Relaxed crystal structures

Zr3TiS6 (C2/m), relaxed in r2SCAN:
{"group": "C2/m", "cell": {"a": 6.28, "b": 10.83, "c": 6.182, "beta": 109.66}, "sites": [["Ti", "2b", 0, 0.5, 0], ["Zr", "2c", 0, 0, 0.5], ["Zr", "4h", 0, 0.6737, 0.5], ["S", "4i", 0.2518, 0, 0.2465], ["S", "8j", 0.2441, 0.3341, 0.2342]]}

YSc3S6 (C2/m), relaxed in r2SCAN:
{"group": "C2/m", "cell": {"a": 6.435, "b": 11.136, "c": 6.704, "beta": 108.71}, "sites": [["Y", "2b", 0, 0.5, 0], ["Sc", "2c", 0, 0, 0.5], ["Sc", "4h", 0, 0.6667, 0.5], ["S", "4i", 0.262, 0, 0.2703], ["S", "8j", 0.2552, 0.3359, 0.2737]]}

LaSc3S6 (C2/m), relaxed in r2SCAN:
{"group": "C2/m", "cell": {"a": 6.447, "b": 11.161, "c": 7.101, "beta": 107.67}, "sites": [["La", "2b", 0, 0.5, 0], ["Sc", "2c", 0, 0, 0.5], ["Sc", "4h", 0, 0.6665, 0.5], ["S", "4i", 0.2647, 0, 0.2852], ["S", "8j", 0.261, 0.3349, 0.2881]]}
